Relaxed structures from a DFT study of a regular O atom near the interface of amorphous HfO2 on amorphous In3GaZn2O8

They can include metastable forms and reference structures, such as a clean host or a free molecule. Learned potentials proposed many of the starting structures, and made any amorphous part.

A reaction's end (Ga10HHf40In30O160Zn20, charge +1), relaxed in HSE06:
261
Lattice="11 0 0 0 11 0 0 0 26.6804" pbc="T T T"
O 4.343 5.801 0.339
In 1.72 9.255 0.264
O 5.041 0.06 0.541
O 3.474 8.299 0.728
Ga 0.831 4.094 0.763
O 10.512 5.413 0.929
In 9.645 1.844 0.956
Zn 5.037 1.916 1.106
O 0.414 7.8 1.131
O 7.031 5.34 1.425
Zn 6.904 7.421 1.422
O 7.425 9.675 1.463
O 8.86 7.372 1.577
In 9.595 9.419 1.789
In 1.89 0.965 1.91
O 0.589 2.609 1.92
In 4.847 9.532 1.945
O 0.676 10.24 1.884
O 1.941 5.08 1.979
In 3.657 6.548 2.119
Zn 7.2 0.46 2.202
In 8.89 5.292 2.349
O 3.539 2.181 2.421
Zn 5.916 4.157 2.399
Ga 0.73 6.47 2.408
O 9.217 0.433 2.475
O 6.427 2.314 2.5
O 9.16 3.234 2.775
O 5.38 7.648 2.765
O 3.098 10.43 2.895
Zn 3.014 3.839 3.276
O 2.108 7.375 3.278
O 4.606 5.048 3.441
O 5.76 10.745 3.505
In 1.503 9.275 3.646
O 10.494 5.972 3.666
Zn 4.196 0.869 3.806
Zn 7.741 2.453 3.946
O 10.231 9.118 3.885
In 10.98 3.388 3.996
O 0.617 1.315 4.306
O 7.901 5.645 4.253
In 9.914 0.139 4.504
In 5.776 6.578 4.649
In 9.225 7.403 4.665
O 1.835 3.982 4.768
O 7.986 0.701 4.931
O 7.271 8.11 4.878
In 6.606 9.957 5.249
O 3.429 1.342 5.46
O 3.82 6.886 5.622
O 7.055 3.119 5.671
O 9.794 3.676 5.66
O 1.817 9.338 5.687
Ga 8.099 4.665 5.858
In 1.489 1.156 6.219
In 2.58 5.266 6.205
O 4.707 9.714 6.258
O 6.326 5.53 6.362
Ga 3.32 8.466 6.395
O 10.622 0.022 6.524
O 9.919 7.88 6.558
Ga 4.216 0.406 6.833
Zn 5.49 3.63 6.827
In 7.598 1.441 6.912
Zn 0.306 9.165 6.93
O 7.377 10.375 7.152
O 5.528 1.575 7.339
O 3.818 4.256 7.475
O 8.815 5.28 7.491
O 0.992 5.492 7.474
In 10.562 3.943 7.676
O 2.699 0.302 7.858
O 0.817 2.219 7.939
Ga 9.22 6.992 7.957
O 9.025 2.294 8.086
O 2.752 8.097 8.104
Zn 6.393 6.04 8.187
In 10.278 0.59 8.54
O 7.594 7.513 8.736
O 6.308 4.083 8.817
Zn 1.535 6.69 8.938
O 0.405 9.708 8.866
In 7.001 9.577 8.97
Zn 5.382 1.332 9.299
Zn 2.119 1.895 9.372
O 10.49 7.052 9.362
In 2.536 9.77 9.367
In 4.293 4.444 9.52
O 4.925 10.346 9.482
O 8.95 10.078 9.653
O 7.207 1.263 9.768
In 7.991 3.347 9.765
O 10.015 4.211 9.803
O 5.248 6.456 9.836
O 3.967 2.423 9.893
O 2.638 5.564 10.21
Ga 10.282 8.844 10.179
O 10.397 1.14 10.517
O 2.368 0.329 10.739
O 1.893 8.113 10.703
Ga 9.771 5.866 10.79
In 6.965 7.042 11.026
O 6.672 9.102 11.047
In 3.741 7.151 11.143
In 8.467 0.567 11.246
O 1.632 2.87 11.186
O 7.981 5.244 11.173
O 9.087 7.643 11.3
Ga 5.27 10.249 11.326
In 10.599 2.969 11.606
Zn 0.759 0.318 11.791
O 8.514 2.677 11.778
In 3.578 1.882 11.932
O 10.84 9.545 11.91
O 3.897 9.139 11.977
O 4.046 4.028 12.1
In 2.028 4.714 12.075
O 10.88 5.22 12.147
O 5.45 0.825 12.263
O 5.399 6.747 12.577
In 1.353 8.283 12.755
Zn 8.035 4.185 12.92
H 4.324 9.115 12.864
O 8.102 10.632 13.019
O 10.855 1.409 13.147
O 2.585 6.529 13.128
In 9.144 8.755 13.082
Ga 4.96 5.07 13.272
O 2.656 1.006 13.576
O 6.379 4.068 13.798
O 10.725 7.481 13.816
O 1.205 3.879 13.912
O 5.263 9.808 13.931
O 7.775 7.644 14.072
Zn 5.931 7.955 14.12
Hf 6.383 0.386 14.276
Hf 10.98 5.547 14.347
O 9.224 4.538 14.403
Zn 3.366 10.424 14.446
O 2.317 8.75 14.566
Zn 9.825 0.672 14.727
Hf 1.203 1.996 14.693
O 4.314 5.28 15.003
O 5.208 1.893 15.116
Hf 3.123 6.984 15.341
O 8.108 0.398 15.403
O 0.538 10.903 15.397
Zn 8.308 6.712 15.618
O 10.455 2.396 15.659
Hf 5.825 3.886 15.78
O 1.487 5.864 15.78
O 4.896 7.909 15.763
O 2.463 2.36 16.24
O 10.021 5.937 16.22
O 5.928 10.816 16.302
O 7.494 2.784 16.372
Hf 9.271 3.831 16.434
O 6.942 5.448 16.39
O 3.14 10.695 16.373
Hf 1.372 9.72 16.756
Hf 4.366 1.214 16.903
O 7.645 7.953 17.073
O 2.404 7.816 17.183
Hf 7.785 0.902 17.333
Hf 5.813 8.942 17.252
O 4.678 3.379 17.351
O 10.78 8.284 17.404
O 0.144 4.111 17.586
Hf 0.645 6.404 17.61
O 9.477 10.697 17.695
Hf 2.023 3.319 17.914
O 9.252 2.1 18.246
O 8.653 4.674 18.196
O 5.963 1.289 18.386
Hf 7.094 6.023 18.36
Hf 9.043 8.819 18.381
O 5.338 7.422 18.501
O 1.284 10.677 18.518
O 4.511 9.918 18.579
O 7.233 10.025 18.574
O 3.369 1.907 18.708
O 2.184 5.196 18.695
O 0.901 2.152 19.136
Hf 10.483 0.593 19.256
O 5.989 4.818 19.331
Hf 10.06 3.703 19.436
Hf 5.248 3.014 19.483
O 10.713 5.917 19.493
O 8.354 7.195 19.51
Hf 3.697 8.189 19.522
O 1.581 7.773 19.797
O 10.027 9.504 20.026
Hf 2.5 0.715 20.132
Hf 5.91 10.739 20.069
O 6.829 2.462 20.55
Hf 1.554 5.812 20.63
O 9.83 1.98 20.711
O 8.714 4.531 20.718
O 3.664 6.541 20.675
O 4.518 1.064 20.761
O 2.736 9.772 20.811
O 0.634 0.224 21.026
O 0.486 4.029 21.034
O 5.076 9.047 20.962
Hf 9.324 6.362 21.144
O 4.312 3.712 21.182
Hf 0.725 9.107 21.217
O 7.33 10.664 21.418
O 2.303 1.964 21.746
O 0.127 7.008 21.88
Hf 7.51 3.518 22.019
Hf 0.315 2.185 22.094
O 8.07 7.623 22.111
Hf 4.404 5.511 22.272
O 6.423 5.234 22.407
O 2.263 5.654 22.539
Hf 4.164 2.181 22.682
Hf 3.898 9.183 22.661
Hf 8.232 9.536 22.678
O 10.244 9.421 22.817
O 1.968 8.587 22.857
O 8.872 5.366 23.075
O 4.216 0.077 23.155
O 6.208 2.392 23.283
O 8.914 2.631 23.292
O 4.787 7.403 23.301
O 0.604 0.707 23.73
O 4.041 4.07 23.665
O 0.436 3.284 23.829
Hf 7.288 6.599 23.81
Hf 1.356 6.877 23.826
O 7.3 8.655 24.272
O 8.628 10.923 24.267
O 3.218 1.861 24.591
Hf 9.725 4.238 24.568
Hf 7.548 1.718 24.683
Hf 10.529 10.273 24.701
O 10.946 5.931 24.92
O 3.752 9.238 24.875
O 6.149 0.211 24.954
O 5.772 5.834 25.009
O 2.816 6.322 25.054
Hf 4.138 0.156 25.289
Hf 1.173 1.932 25.264
O 0.596 8.524 25.254
O 8.045 3.521 25.495
O 8.44 6.252 25.485
Hf 3.843 4.362 25.627
Hf 4.497 7.412 25.597
Hf 7.312 9.903 26.067
O 10.85 0.604 26.2
O 10.598 3.15 26.215
O 9.312 9.168 26.223
O 2.165 3.529 26.302
Zn 6.77 4.71 26.303
O 5.273 3.228 26.424
Hf 10.045 7.133 26.371
O 2.375 0.311 26.51
O 6.044 8.332 26.557
O 7.95 0.981 26.651
